Relaxed structures: F-43m ZnSe(110) on Fm-3m MgO(100)

3 cells of ZnSe(110) on 8 of MgO(100), with [001] along [011]; the film is strained by +4.8% and −1.1% in the plane and −1.7% along its normal. The learned potential PET-MAD placed the film on the substrate, for up to three pairs of terminations. DFT then relaxed up to 6 Å on each side of the interface, with the rest of the substrate held and the rest of the film rigid, and the same atoms of each slab alone.

The strained slab of F-43m ZnSe(110) alone (30 Se and 30 Zn atoms), relaxed in r2SCAN+rVV10:
60
Lattice="5.9181 0 0 0 11.8363 0 0 0 32" pbc="T T F"
Se 0.048 2.011 7.058
Se 0.048 5.956 7.058
Se 0.048 9.902 7.058
Zn 4.807 0.039 7.693
Zn 4.807 3.984 7.693
Zn 4.807 7.93 7.693
Zn 1.427 2.011 9.062
Zn 1.427 5.957 9.062
Zn 1.427 9.902 9.062
Se 2.904 0.038 9.152
Se 2.904 3.983 9.152
Se 2.904 7.928 9.152
Zn 4.404 0.035 11.121
Se 5.884 2.007 11.086
Zn 4.404 3.98 11.121
Se 5.884 5.952 11.086
Zn 4.404 7.926 11.121
Se 5.884 9.898 11.086
Se 2.909 0.03 13.057
Zn 1.435 2.003 13.058
Se 2.909 3.975 13.057
Zn 1.435 5.948 13.058
Se 2.909 7.921 13.057
Zn 1.435 9.893 13.058
Zn 4.394 0.03 15.02
Se 5.868 2.002 15.019
Zn 4.394 3.975 15.02
Se 5.868 5.948 15.019
Zn 4.394 7.921 15.02
Se 5.868 9.893 15.019
Se 2.909 0.03 16.981
Zn 1.435 2.003 16.982
Se 2.909 3.975 16.981
Zn 1.435 5.948 16.982
Se 2.909 7.921 16.981
Zn 1.435 9.893 16.982
Zn 4.394 0.03 18.943
Se 5.868 2.002 18.943
Zn 4.394 3.975 18.943
Se 5.868 5.948 18.943
Zn 4.394 7.921 18.943
Se 5.868 9.893 18.943
Se 2.924 0.035 20.915
Zn 1.444 2.008 20.878
Se 2.924 3.98 20.915
Zn 1.444 5.953 20.878
Se 2.924 7.925 20.915
Zn 1.444 9.899 20.878
Se 5.862 2.01 22.849
Se 5.862 5.956 22.849
Se 5.862 9.901 22.849
Zn 4.385 0.038 22.938
Zn 4.385 3.984 22.938
Zn 4.385 7.929 22.938
Zn 1.846 2.011 24.308
Zn 1.846 5.956 24.308
Zn 1.846 9.902 24.308
Se 3.006 0.038 24.942
Se 3.006 3.983 24.942
Se 3.006 7.929 24.942
